Relaxed point defects in Ga2SeTe (R3m)

Each is one defect in a periodic cell, named by the atoms that it adds and removes. Nearby atoms may have rearranged, and its site needn't be the most stable one. Unless it was free, the lattice is the bulk crystal's, which may come from another functional.

Ga in place of one Te atom (Ga25Se12Te11, charge -1), relaxed in r2SCAN+rVV10:
48
Lattice="-7.8426 2.2639 -8.2103 -1.9606 -7.9238 -8.2103 -9.8032 1.132 8.2103" pbc="T T T"
Ga -9.851 -5.686 -14.16
Se -7.838 -4.521 -13.078
Se -11.764 -4.522 -12.938
Te -3.973 -6.804 -9.624
Te -13.698 -3.393 -9.588
Te -9.807 -3.431 -9.565
Te -7.88 -0.06 -9.603
Te -5.871 -3.389 -9.54
Ga -15.656 -4.546 -8.299
Ga -11.773 -4.522 -8.229
Ga -7.832 -4.516 -8.24
Ga -9.795 -1.179 -8.23
Ga -15.607 -4.576 -5.87
Ga -11.768 -4.516 -5.799
Ga -7.846 -4.524 -5.815
Ga -3.895 -4.543 -5.842
Ga -9.78 -1.158 -5.802
Ga -13.732 -1.129 -5.817
Ga -5.874 -1.109 -5.836
Se -5.866 -3.392 -4.772
Se -11.752 0.01 -4.759
Se -7.852 -6.77 -4.707
Se -13.698 -3.374 -4.695
Se -9.794 -3.424 -4.682
Se -1.974 -3.404 -4.714
Se -15.666 0.017 -4.706
Se -7.84 -0.01 -4.739
Se -3.938 -0.023 -4.677
Te -11.782 -2.244 -1.411
Te -7.815 -2.217 -1.385
Te -13.723 1.131 -1.409
Te -5.906 1.158 -1.352
Te -3.919 -2.268 -1.304
Te -9.831 1.122 -1.304
Ga -9.784 -5.657 -0.638
Ga -13.686 -3.429 -0.069
Ga -9.798 -3.367 -0.147
Ga -15.675 0.039 -0.062
Ga -5.913 -3.412 -0.041
Ga -11.822 -0.019 -0.031
Ga -7.838 0.002 -0.021
Ga -3.936 0.026 -0.036
Ga -9.79 -3.321 2.298
Ga -11.81 -0.019 2.408
Ga -7.838 -0.006 2.405
Ga -3.917 0.03 2.395
Se -9.813 1.127 3.477
Ga -9.815 1.113 8.02

Ga in place of one Te atom (Ga25Se12Te11, charge -3), loosely relaxed in r2SCAN+rVV10:
48
Lattice="-7.8426 2.2639 -8.2103 -1.9606 -7.9238 -8.2103 -9.8032 1.132 8.2103" pbc="T T T"
Ga -9.744 -5.627 -14.186
Se -11.763 -4.517 -12.957
Se -7.85 -4.521 -12.867
Te -7.847 0.024 -9.555
Te -3.885 -6.823 -9.517
Te -13.78 -3.416 -9.459
Te -9.834 -3.392 -9.507
Te -5.894 -3.416 -9.534
Ga -16.163 -4.281 -8.384
Ga -9.782 -1.082 -8.252
Ga -11.806 -4.511 -8.185
Ga -7.852 -4.525 -8.222
Ga -15.742 -4.486 -5.94
Ga -11.786 -4.507 -5.76
Ga -7.848 -4.518 -5.792
Ga -3.92 -4.523 -5.825
Ga -13.718 -1.115 -5.786
Ga -9.779 -1.086 -5.825
Ga -5.898 -1.124 -5.833
Se -7.835 -6.774 -4.691
Se -13.734 -3.371 -4.699
Se -9.796 -3.356 -4.716
Se -5.89 -3.391 -4.726
Se -2.003 -3.395 -4.69
Se -15.672 0.013 -4.704
Se -11.74 0.033 -4.717
Se -7.831 0.008 -4.726
Se -3.952 0.002 -4.739
Ga -9.78 -5.626 -2.005
Te -11.74 -2.278 -1.328
Te -3.959 -2.262 -1.327
Te -9.822 1.138 -1.274
Te -5.912 1.129 -1.311
Te -13.715 1.169 -1.272
Te -7.919 -2.279 -1.232
Ga -11.271 -6.538 -0.227
Ga -9.847 -3.919 -0.152
Ga -13.694 -3.417 -0.051
Ga -15.698 0.013 -0.058
Ga -5.916 -3.401 -0.004
Ga -11.802 -0.045 0
Ga -7.857 -0.017 0.026
Ga -3.894 0.02 -0.034
Ga -9.827 -3.428 2.296
Ga -11.802 -0.019 2.424
Ga -3.907 0.027 2.391
Ga -7.853 0.007 2.453
Se -9.832 1.141 3.537

Ga in place of one Te atom (Ga25Se12Te11, charge -2, atomic moments summing to 0.6 μB), loosely relaxed in r2SCAN+rVV10:
48
Lattice="-7.8426 2.2639 -8.2103 -1.9606 -7.9238 -8.2103 -9.8032 1.132 8.2103" pbc="T T T"
Ga -9.781 -5.649 -14.156
Se -11.777 -4.525 -12.936
Se -7.882 -4.541 -12.817
Te -5.857 -3.394 -9.564
Te -7.853 0.019 -9.56
Te -3.902 -6.83 -9.513
Te -13.786 -3.393 -9.48
Te -9.83 -3.381 -9.511
Ga -16.133 -4.137 -8.308
Ga -11.811 -4.52 -8.208
Ga -7.829 -4.509 -8.245
Ga -9.793 -1.076 -8.243
Ga -15.762 -4.469 -5.88
Ga -11.784 -4.517 -5.784
Ga -7.846 -4.512 -5.811
Ga -3.931 -4.543 -5.819
Ga -13.714 -1.119 -5.787
Ga -9.793 -1.081 -5.818
Ga -5.905 -1.128 -5.828
Se -3.94 0.012 -4.766
Se -7.852 -6.774 -4.709
Se -13.734 -3.382 -4.712
Se -9.803 -3.36 -4.739
Se -5.887 -3.392 -4.726
Se -1.97 -3.403 -4.744
Se -15.677 0.007 -4.702
Se -11.756 0.016 -4.689
Se -7.836 -0.001 -4.715
Ga -9.893 -5.623 -2.051
Te -3.937 -2.254 -1.353
Te -11.68 -2.372 -1.277
Te -7.875 -2.279 -1.272
Te -9.813 1.136 -1.319
Te -5.901 1.129 -1.311
Te -13.783 1.248 -1.284
Ga -11.354 -6.592 -0.201
Ga -9.663 -3.886 -0.058
Ga -11.805 -0.019 -0.056
Ga -13.707 -3.43 -0.037
Ga -5.872 -3.382 -0.01
Ga -15.709 0.013 -0.049
Ga -7.862 -0.014 0.011
Ga -3.905 -0.002 -0.014
Ga -9.795 -3.476 2.377
Ga -11.796 -0.014 2.375
Ga -7.862 0.003 2.437
Ga -3.914 0.006 2.412
Se -9.84 1.13 3.51

Ga in place of one Se atom (Ga25Se11Te12, charge +1), relaxed in r2SCAN+rVV10:
48
Lattice="-7.8426 2.2639 -8.2103 -1.9606 -7.9238 -8.2103 -9.8032 1.132 8.2103" pbc="T T T"
Ga -9.812 -5.655 -16.197
Ga -9.872 -5.74 -13.717
Se -11.953 -4.511 -12.937
Ga -8.444 -4.259 -12.319
Te -13.721 -3.372 -9.656
Te -9.738 -3.426 -9.722
Te -5.871 -3.387 -9.641
Te -3.872 -6.807 -9.477
Te -7.844 0.094 -9.519
Ga -11.757 -4.551 -8.385
Ga -15.676 -4.536 -8.397
Ga -9.816 -1.13 -8.361
Ga -7.805 -4.541 -8.295
Ga -15.287 -4.729 -6.008
Ga -11.686 -4.557 -5.927
Ga -7.833 -4.518 -5.859
Ga -9.845 -1.23 -5.911
Ga -13.717 -1.117 -5.853
Ga -5.919 -1.145 -5.862
Ga -3.977 -4.512 -5.806
Ga -17.524 -1.145 -5.518
Se -7.877 -6.752 -4.753
Se -13.645 -3.421 -4.762
Se -9.811 -3.443 -4.772
Se -11.745 -0.028 -4.802
Se -5.919 -3.364 -4.73
Se -2.012 -3.343 -4.704
Se -7.936 -0.175 -4.738
Se -3.944 0.025 -4.736
Se -15.569 0.131 -4.698
Te -5.879 1.149 -1.465
Te -3.959 -2.257 -1.42
Te -13.716 1.102 -1.427
Te -9.831 1.101 -1.442
Te -11.717 -2.307 -1.254
Te -7.905 -2.309 -1.309
Te -9.876 -5.637 -1.21
Ga -5.888 -3.401 -0.07
Ga -15.688 0.008 -0.089
Ga -11.769 0.001 -0.059
Ga -7.842 0.011 -0.121
Ga -3.944 -0.005 -0.088
Ga -13.75 -3.382 -0.025
Ga -9.783 -3.411 0.206
Ga -7.814 0.05 2.316
Ga -4.011 0.003 2.342
Ga -11.747 -0.013 2.367
Se -9.79 1.142 3.411

Ga in place of one Se atom (Ga25Se11Te12, charge -1), loosely relaxed in r2SCAN+rVV10:
48
Lattice="-7.8426 2.2639 -8.2103 -1.9606 -7.9238 -8.2103 -9.8032 1.132 8.2103" pbc="T T T"
Ga -9.817 -5.663 -13.765
Se -11.917 -4.51 -12.947
Ga -7.843 -4.515 -12.935
Te -9.798 -3.408 -9.706
Te -5.867 -3.386 -9.665
Te -3.884 -6.816 -9.546
Te -13.788 -3.411 -9.535
Te -7.852 0.056 -9.539
Ga -7.834 -4.527 -8.351
Ga -11.751 -4.531 -8.341
Ga -9.817 -1.164 -8.331
Ga -15.673 -4.542 -8.022
Ga -7.875 2.252 -8.031
Ga -11.725 -4.531 -5.906
Ga -7.836 -4.526 -5.913
Ga -9.823 -1.203 -5.897
Ga -3.947 -4.523 -5.84
Ga -5.897 -1.151 -5.847
Ga -13.733 -1.134 -5.816
Ga -15.682 -4.527 -5.542
Se -7.87 -6.751 -4.798
Se -9.779 -3.445 -4.794
Se -5.92 -3.409 -4.773
Se -7.915 -0.136 -4.753
Se -11.751 0.004 -4.804
Se -13.575 -3.395 -4.723
Se -2.051 -3.317 -4.713
Se -3.91 -0.104 -4.721
Se -15.613 0.137 -4.726
Te -5.88 1.136 -1.482
Te -3.97 -2.297 -1.393
Te -9.823 1.119 -1.435
Te -11.731 -2.282 -1.335
Te -7.907 -2.303 -1.315
Te -13.738 1.187 -1.332
Te -9.813 -5.66 -1.142
Ga -13.73 -3.393 -0.071
Ga -15.689 -0.006 -0.078
Ga -11.773 0.003 -0.074
Ga -7.837 0.014 -0.123
Ga -3.941 -0.011 -0.111
Ga -5.913 -3.406 -0.03
Ga -9.826 -3.374 0.189
Ga -11.789 -0.008 2.344
Ga -7.834 0.045 2.308
Ga -3.975 0.015 2.321
Ga -9.81 -3.381 2.668
Se -9.806 1.141 3.395

Ga in place of one Se atom (Ga25Se11Te12, charge -3), loosely relaxed in r2SCAN+rVV10:
48
Lattice="-7.8426 2.2639 -8.2103 -1.9606 -7.9238 -8.2103 -9.8032 1.132 8.2103" pbc="T T T"
Ga -9.506 -5.498 -13.812
Se -11.833 -4.498 -12.985
Ga -7.819 -4.507 -12.247
Te -9.83 -3.391 -9.676
Te -5.881 -3.393 -9.661
Te -3.915 -6.801 -9.562
Te -13.769 -3.411 -9.564
Te -7.838 0.024 -9.601
Ga -7.851 -4.529 -8.359
Ga -11.765 -4.534 -8.308
Ga -9.793 -1.136 -8.307
Ga -15.688 -4.547 -8.065
Ga -7.861 2.243 -8.071
Ga -11.781 -4.53 -5.879
Ga -7.851 -4.524 -5.923
Ga -9.772 -1.129 -5.877
Ga -3.94 -4.528 -5.842
Ga -13.702 -1.129 -5.838
Ga -5.907 -1.135 -5.836
Ga -15.966 -4.385 -5.605
Ga -17.647 -1.423 -5.588
Se -7.883 -6.765 -4.826
Se -13.654 -3.382 -4.785
Se -9.795 -3.422 -4.819
Se -5.937 -3.42 -4.792
Se -2.041 -3.353 -4.766
Se -7.869 -0.058 -4.763
Se -3.936 -0.062 -4.779
Se -11.732 0.019 -4.79
Se -15.604 0.057 -4.769
Te -11.754 -2.279 -1.389
Te -7.867 -2.297 -1.385
Te -3.939 -2.275 -1.391
Te -9.822 1.114 -1.418
Te -5.896 1.104 -1.435
Te -13.752 1.157 -1.37
Te -9.817 -5.646 -1.244
Ga -13.725 -3.385 -0.066
Ga -5.897 -3.405 -0.055
Ga -15.697 -0.02 -0.063
Ga -11.793 -0.014 -0.09
Ga -7.853 -0.027 -0.091
Ga -3.934 -0.007 -0.073
Ga -9.812 -3.351 0.148
Ga -11.825 -0.029 2.337
Ga -7.873 -0.024 2.333
Ga -3.914 0.032 2.348
Se -9.837 1.122 3.412

Ga in place of one Se atom (Ga25Se11Te12, charge -2, atomic moments summing to 0.5 μB), relaxed in r2SCAN+rVV10:
48
Lattice="-7.8426 2.2639 -8.2103 -1.9606 -7.9238 -8.2103 -9.8032 1.132 8.2103" pbc="T T T"
Ga -9.704 -5.595 -13.788
Se -11.89 -4.498 -12.964
Ga -7.825 -4.511 -12.657
Te -9.819 -3.411 -9.682
Te -5.873 -3.384 -9.652
Te -3.902 -6.81 -9.568
Te -13.775 -3.411 -9.553
Te -7.858 0.031 -9.566
Ga -7.84 -4.531 -8.359
Ga -11.765 -4.538 -8.314
Ga -9.814 -1.163 -8.313
Ga -15.672 -4.554 -8.051
Ga -7.89 2.24 -8.049
Ga -11.748 -4.544 -5.886
Ga -7.844 -4.521 -5.923
Ga -9.798 -1.165 -5.886
Ga -3.942 -4.52 -5.84
Ga -13.718 -1.123 -5.816
Ga -5.895 -1.148 -5.842
Ga -15.779 -4.474 -5.582
Ga -17.648 -1.235 -5.589
Se -7.874 -6.751 -4.817
Se -13.597 -3.385 -4.752
Se -9.788 -3.434 -4.811
Se -5.928 -3.416 -4.783
Se -7.89 -0.108 -4.762
Se -11.739 0.014 -4.786
Se -2.037 -3.329 -4.744
Se -3.915 -0.086 -4.747
Se -15.615 0.11 -4.747
Te -5.899 1.115 -1.456
Te -11.75 -2.281 -1.36
Te -7.872 -2.297 -1.352
Te -3.956 -2.28 -1.374
Te -9.825 1.125 -1.433
Te -13.735 1.166 -1.358
Te -9.824 -5.662 -1.172
Ga -13.73 -3.397 -0.064
Ga -15.689 -0.002 -0.068
Ga -11.772 -0.001 -0.075
Ga -7.859 -0.004 -0.103
Ga -3.939 0.002 -0.09
Ga -5.908 -3.413 -0.027
Ga -9.814 -3.354 0.153
Ga -11.799 -0.012 2.345
Ga -7.854 0.021 2.322
Ga -3.947 0.022 2.333
Se -9.817 1.127 3.425

Te in place of one Ga atom (Ga23Se12Te13, charge +1), relaxed in r2SCAN+rVV10:
48
Lattice="-7.8426 2.2639 -8.2103 -1.9606 -7.9238 -8.2103 -9.8032 1.132 8.2103" pbc="T T T"
Ga -9.809 -5.672 -16.207
Te -9.805 -5.691 -13.419
Se -12.154 -4.267 -12.903
Te -9.805 -3.414 -9.675
Te -5.868 -3.404 -9.672
Te -13.741 -3.371 -9.596
Te -3.891 -6.826 -9.361
Te -7.863 0.04 -9.366
Ga -11.759 -4.552 -8.335
Ga -7.833 -4.519 -8.328
Ga -9.881 -1.215 -8.272
Ga -15.612 -4.578 -8.247
Ga -11.736 -4.585 -5.9
Ga -7.848 -4.524 -5.889
Ga -3.963 -4.399 -5.865
Ga -9.915 -1.298 -5.861
Ga -5.76 -1.232 -5.914
Ga -15.507 -4.55 -5.838
Ga -13.705 -1.12 -5.809
Se -7.814 -0.447 -4.777
Se -7.964 -6.74 -4.742
Se -9.82 -3.512 -4.737
Se -13.608 -3.407 -4.734
Se -5.91 -3.387 -4.737
Se -1.964 -3.358 -4.737
Se -17.265 -3.176 -4.7
Se -11.749 0.006 -4.729
Se -3.895 -0.016 -4.742
Se -15.637 0.101 -4.732
Te -13.717 1.15 -1.457
Te -9.803 1.12 -1.462
Te -11.753 -2.272 -1.424
Te -7.838 -2.292 -1.391
Te -3.937 -2.264 -1.379
Te -5.879 1.136 -1.437
Te -9.848 -5.691 -1.131
Ga -13.716 -3.315 -0.065
Ga -15.598 -0.042 -0.109
Ga -11.764 0.002 -0.119
Ga -7.85 0 -0.119
Ga -5.886 -3.396 -0.031
Ga -9.803 -3.318 -0.03
Ga -4.009 -0.031 -0.029
Ga -11.764 0.002 2.325
Ga -7.881 0.049 2.312
Ga -9.74 -3.231 2.374
Ga -4.098 0.018 2.384
Se -9.834 1.116 3.437

Te in place of one Ga atom (Ga23Se12Te13, charge -1), relaxed in r2SCAN+rVV10:
48
Lattice="-7.8426 2.2639 -8.2103 -1.9606 -7.9238 -8.2103 -9.8032 1.132 8.2103" pbc="T T T"
Se -12.191 -4.122 -12.858
Te -5.834 -3.381 -9.676
Te -9.798 -3.404 -9.648
Te -3.924 -6.791 -9.546
Te -13.752 -3.364 -9.53
Te -7.847 -0.003 -9.528
Ga -11.746 -4.545 -8.314
Ga -7.799 -4.503 -8.329
Ga -9.814 -1.179 -8.252
Ga -13.707 -1.117 -8.189
Ga -15.645 -4.543 -8.146
Ga -7.939 2.212 -8.128
Ga -11.732 -4.574 -5.886
Ga -7.812 -4.519 -5.888
Ga -3.908 -4.403 -5.913
Ga -5.76 -1.2 -5.929
Ga -9.797 -1.246 -5.832
Ga -13.686 -1.108 -5.764
Ga -15.651 -4.433 -5.729
Te -8.554 1.856 -5.602
Se -7.938 -6.745 -4.782
Se -9.809 -3.527 -4.768
Se -5.838 -3.375 -4.797
Se -1.947 -3.349 -4.764
Se -3.893 0 -4.76
Se -13.591 -3.395 -4.736
Se -7.72 -0.591 -4.697
Se -11.724 0.01 -4.731
Se -15.613 0.121 -4.728
Se -17.366 -3.22 -4.598
Te -9.787 1.139 -1.472
Te -11.697 -2.25 -1.396
Te -5.88 1.139 -1.422
Te -13.691 1.195 -1.411
Te -7.835 -2.296 -1.326
Te -3.92 -2.259 -1.34
Te -9.852 -5.683 -1.136
Ga -13.688 -3.341 -0.106
Ga -15.609 -0.014 -0.121
Ga -11.74 0.027 -0.098
Ga -7.847 0.019 -0.096
Ga -3.944 0.014 -0.033
Ga -9.792 -3.347 0.067
Ga -11.763 0.015 2.341
Ga -7.86 0.05 2.329
Ga -3.958 0.043 2.389
Ga -9.699 -3.391 2.481
Se -9.823 1.122 3.431

Te in place of one Ga atom (Ga23Se12Te13, charge -3), loosely relaxed in r2SCAN+rVV10:
48
Lattice="-7.8426 2.2639 -8.2103 -1.9606 -7.9238 -8.2103 -9.8032 1.132 8.2103" pbc="T T T"
Te -9.755 -5.012 -14.738
Se -12.252 -4.339 -12.435
Te -4.128 -6.638 -9.937
Te -7.861 -0.006 -9.732
Te -9.802 -3.336 -9.577
Te -13.765 -3.353 -9.397
Te -5.846 -3.243 -9.416
Ga -11.733 -4.542 -8.273
Ga -3.955 -4.625 -8.202
Ga -7.835 -4.467 -8.24
Ga -15.843 -4.444 -8.153
Ga -9.741 -1.067 -8.196
Ga -5.978 -0.967 -8.115
Ga -11.715 -4.551 -5.868
Ga -17.782 -1.571 -5.879
Ga -3.845 -4.9 -5.806
Ga -7.818 -4.479 -5.816
Ga -13.731 -1.046 -5.765
Ga -15.795 -4.448 -5.707
Ga -9.689 -1.066 -5.748
Ga -6.077 -1.089 -5.699
Se -7.908 -6.788 -4.852
Se -1.956 -3.519 -4.859
Se -13.626 -3.396 -4.85
Se -9.819 -3.402 -4.783
Se -5.85 -3.384 -4.833
Se -3.965 -0.024 -4.79
Se -15.696 0.052 -4.786
Se -11.731 0.033 -4.747
Se -7.898 -0.157 -4.478
Se -17.077 -3.141 -4.202
Te -9.598 -5.55 -1.741
Te -7.785 -2.225 -1.366
Te -9.823 1.128 -1.408
Te -11.756 -2.312 -1.263
Te -3.895 -2.224 -1.278
Te -5.861 1.157 -1.287
Te -13.749 1.184 -1.244
Ga -11.768 -6.571 -0.744
Ga -9.697 -3.484 -0.067
Ga -5.877 -3.32 0.048
Ga -11.752 -0.001 -0.027
Ga -7.869 0.024 -0.041
Ga -3.785 0.086 0.005
Ga -11.814 -0.067 2.383
Ga -7.875 -0.026 2.366
Ga -3.814 0.1 2.469
Se -9.847 1.106 3.436

Te in place of one Ga atom (Ga23Se12Te13, charge -5), relaxed in r2SCAN+rVV10:
48
Lattice="-7.8426 2.2639 -8.2103 -1.9606 -7.9238 -8.2103 -9.8032 1.132 8.2103" pbc="T T T"
Se -12.303 -4.091 -12.557
Ga -9.969 -5.731 -12.273
Te -9.839 -3.461 -9.748
Te -13.813 -3.394 -9.476
Te -5.792 -3.351 -9.436
Ga -11.754 -4.564 -8.358
Ga -7.865 -4.541 -8.357
Ga -9.614 -1.156 -8.442
Ga -6.1 -0.966 -8.344
Ga -15.844 -4.476 -8.187
Te -8.451 1.884 -6.796
Ga -9.424 -0.523 -6.097
Ga -3.933 -4.653 -5.936
Ga -7.934 -4.576 -5.923
Ga -11.634 -4.544 -5.938
Ga -6.022 -1.054 -5.918
Ga -13.571 -1.039 -5.873
Ga -15.672 -4.431 -5.779
Se -5.858 -3.375 -5.055
Se -7.869 -6.802 -4.927
Se -9.806 -3.469 -4.857
Se -13.562 -3.341 -4.87
Se -11.572 0.1 -4.91
Se -2.002 -3.397 -4.838
Se -3.975 0.002 -4.824
Se -15.556 0.114 -4.842
Se -17.314 -3.173 -4.521
Se -7.775 -0.668 -4.339
Te -13.821 -5.606 -1.823
Te -17.65 1.006 -1.825
Te -9.884 1.078 -1.466
Te -5.915 1.098 -1.461
Te -3.878 -2.268 -1.385
Te -7.886 -2.359 -1.294
Te -11.748 -2.299 -1.336
Te -13.769 1.179 -1.332
Te -10.032 -5.788 -1.202
Ga -3.781 0.119 -0.223
Ga -13.673 -3.668 -0.147
Ga -11.824 -0.019 -0.068
Ga -7.88 -0.012 -0.14
Ga -9.832 -3.547 0.011
Ga -5.826 -3.359 -0.046
Ga -3.29 0.047 2.156
Ga -11.819 -0.003 2.34
Ga -7.819 0.094 2.275
Ga -9.717 -3.385 2.423
Se -9.85 1.115 3.357

Te in place of one Ga atom (Ga23Se12Te13, charge -4, atomic moments summing to 0.6 μB), loosely relaxed in r2SCAN+rVV10:
48
Lattice="-7.8426 2.2639 -8.2103 -1.9606 -7.9238 -8.2103 -9.8032 1.132 8.2103" pbc="T T T"
Ga -9.901 -5.711 -12.759
Se -12.129 -4.2 -12.555
Te -9.839 -3.491 -9.697
Te -13.807 -3.405 -9.487
Te -5.808 -3.351 -9.432
Ga -9.604 -1.163 -8.469
Ga -3.89 -4.789 -8.339
Ga -11.774 -4.555 -8.308
Ga -7.85 -4.55 -8.324
Ga -6.101 -0.971 -8.327
Ga -15.849 -4.468 -8.198
Te -8.495 1.857 -7.045
Ga -9.455 -0.588 -6.101
Ga -7.927 -4.565 -5.897
Ga -3.931 -4.638 -5.907
Ga -11.652 -4.518 -5.89
Ga -13.602 -1.055 -5.877
Ga -5.989 -1.063 -5.891
Ga -15.681 -4.453 -5.78
Se -5.87 -3.385 -4.977
Se -7.829 -6.799 -4.88
Se -11.585 0.099 -4.923
Se -9.791 -3.407 -4.849
Se -2.002 -3.388 -4.814
Se -13.603 -3.332 -4.833
Se -3.951 0.001 -4.804
Se -15.571 0.073 -4.802
Se -17.401 -3.228 -4.504
Se -7.748 -0.467 -4.323
Te -13.837 -5.579 -1.829
Te -17.638 0.985 -1.838
Te -3.88 -2.267 -1.371
Te -9.861 1.09 -1.412
Te -5.93 1.102 -1.433
Te -9.998 -5.763 -1.258
Te -11.761 -2.299 -1.317
Te -7.89 -2.348 -1.295
Te -13.764 1.172 -1.308
Ga -3.773 0.125 -0.235
Ga -5.839 -3.371 -0.055
Ga -11.816 -0.02 -0.053
Ga -7.867 -0.024 -0.099
Ga -9.835 -3.553 0.005
Ga -3.458 0.069 2.178
Ga -7.795 0.064 2.316
Ga -9.748 -3.391 2.428
Ga -11.78 0.012 2.356
Se -9.811 1.127 3.396

Se in place of one Ga atom (Ga23Se13Te12, charge +1), loosely relaxed in r2SCAN+rVV10:
48
Lattice="-7.8426 2.2639 -8.2103 -1.9606 -7.9238 -8.2103 -9.8032 1.132 8.2103" pbc="T T T"
Ga -9.707 -5.644 -13.878
Se -11.741 -4.522 -13.002
Se -7.783 -4.489 -12.9
Te -4.191 -6.497 -9.759
Te -5.94 -3.371 -9.69
Te -13.784 -3.405 -9.564
Te -9.864 -3.436 -9.572
Te -7.71 -0.295 -9.599
Ga -7.846 -4.532 -8.294
Ga -9.793 -1.165 -8.269
Ga -15.67 -4.589 -8.172
Ga -11.806 -4.566 -8.24
Se -7.948 2.218 -8.16
Ga -7.823 -4.524 -5.857
Ga -13.699 -1.107 -5.869
Ga -15.633 -4.535 -5.753
Ga -11.754 -4.545 -5.816
Ga -3.929 -4.482 -5.805
Ga -9.806 -1.139 -5.843
Ga -5.817 -1.181 -5.74
Se -7.826 -6.788 -4.777
Se -9.786 -3.403 -4.752
Se -11.747 0.021 -4.762
Se -13.685 -3.355 -4.741
Se -5.889 -3.427 -4.663
Se -1.956 -3.383 -4.709
Se -15.65 0.018 -4.743
Se -7.815 -0.017 -4.747
Se -3.887 -0.002 -4.672
Te -7.885 -2.304 -1.383
Te -11.785 -2.236 -1.358
Te -3.867 -2.234 -1.404
Te -9.826 1.129 -1.397
Te -5.964 1.112 -1.384
Te -13.718 1.118 -1.347
Te -9.887 -5.715 -1.215
Ga -5.855 -3.369 -0.091
Ga -3.923 0.054 -0.116
Ga -9.852 -3.355 0.01
Ga -13.759 -3.321 -0.025
Ga -11.74 0.014 -0.024
Ga -7.898 -0.019 -0.049
Ga -15.589 -0.055 0.051
Ga -3.915 -0.002 2.318
Ga -9.787 -3.35 2.428
Ga -11.737 0.012 2.412
Ga -7.854 0.011 2.378
Se -9.789 1.135 3.519

Se in place of one Ga atom (Ga23Se13Te12, charge -1), relaxed in r2SCAN+rVV10:
48
Lattice="-7.8426 2.2639 -8.2103 -1.9606 -7.9238 -8.2103 -9.8032 1.132 8.2103" pbc="T T T"
Se -12.095 -4.187 -12.951
Te -9.8 -3.412 -9.665
Te -5.838 -3.386 -9.701
Te -3.905 -6.801 -9.48
Te -13.76 -3.374 -9.545
Te -7.845 0.017 -9.472
Ga -11.748 -4.541 -8.314
Ga -7.8 -4.507 -8.343
Ga -9.83 -1.195 -8.269
Ga -15.63 -4.554 -8.128
Ga -7.979 2.183 -7.992
Ga -11.732 -4.561 -5.883
Ga -7.811 -4.508 -5.899
Ga -3.918 -4.385 -5.9
Ga -9.792 -1.244 -5.851
Ga -5.745 -1.203 -5.93
Ga -13.669 -1.096 -5.779
Ga -15.641 -4.437 -5.714
Se -8.591 1.834 -5.669
Se -7.928 -6.732 -4.783
Se -9.798 -3.507 -4.769
Se -5.86 -3.37 -4.772
Se -1.943 -3.343 -4.754
Se -7.725 -0.443 -4.804
Se -13.583 -3.376 -4.727
Se -17.433 -3.272 -4.651
Se -11.7 0.023 -4.746
Se -3.884 -0.004 -4.747
Se -15.602 0.113 -4.722
Te -9.795 1.136 -1.458
Te -11.699 -2.261 -1.39
Te -3.923 -2.257 -1.362
Te -5.882 1.129 -1.432
Te -13.684 1.195 -1.414
Te -7.839 -2.302 -1.346
Te -9.891 -5.707 -1.031
Ga -13.699 -3.319 -0.093
Ga -15.591 -0.029 -0.124
Ga -11.744 0.017 -0.09
Ga -7.848 0.01 -0.097
Ga -5.864 -3.385 0
Ga -3.965 0.003 -0.039
Ga -9.787 -3.334 0.083
Ga -11.753 0.02 2.35
Ga -7.851 0.043 2.331
Ga -3.969 0.056 2.379
Ga -9.7 -3.4 2.495
Se -9.806 1.13 3.437

Se in place of one Ga atom (Ga23Se13Te12, charge -3), loosely relaxed in r2SCAN+rVV10:
48
Lattice="-7.8426 2.2639 -8.2103 -1.9606 -7.9238 -8.2103 -9.8032 1.132 8.2103" pbc="T T T"
Se -7.686 -4.435 -12.702
Se -12.13 -4.348 -12.513
Te -7.824 -0.246 -9.975
Te -4.093 -6.73 -9.932
Te -13.79 -3.423 -9.451
Te -9.859 -3.442 -9.532
Te -5.852 -3.419 -9.387
Ga -9.697 -1.136 -8.289
Ga -3.898 -4.74 -8.185
Ga -11.805 -4.618 -8.21
Ga -7.885 -4.588 -8.197
Ga -13.682 -1.138 -8.203
Ga -6.017 -1.078 -8.191
Ga -15.772 -4.528 -8.11
Se -8.452 2.069 -6.653
Ga -9.366 -0.152 -6.093
Ga -11.689 -4.571 -5.795
Ga -7.961 -4.519 -5.772
Ga -13.58 -1.09 -5.816
Ga -3.975 -4.755 -5.748
Ga -15.764 -4.432 -5.687
Ga -6.08 -1.087 -5.75
Se -5.876 -3.407 -4.874
Se -11.612 0.143 -4.878
Se -2.004 -3.468 -4.791
Se -13.635 -3.373 -4.778
Se -9.86 -3.438 -4.779
Se -15.584 0.015 -4.773
Se -3.979 -0.022 -4.796
Se -7.946 -6.798 -4.746
Se -7.851 -0.491 -4.304
Te -9.785 -5.668 -1.415
Te -9.849 1.061 -1.384
Te -5.928 1.1 -1.361
Te -7.863 -2.356 -1.272
Te -11.783 -2.328 -1.272
Te -3.9 -2.229 -1.3
Te -13.765 1.125 -1.245
Ga -11.783 -0.044 -0.002
Ga -7.872 -0.043 -0.042
Ga -3.844 0.098 -0.006
Ga -9.824 -3.481 0.072
Ga -11.824 -0.06 2.407
Ga -7.863 -0.014 2.375
Ga -9.744 -3.526 2.506
Ga -3.867 0.203 2.45
Se -9.858 1.052 3.455
Ga -9.958 0.958 7.516
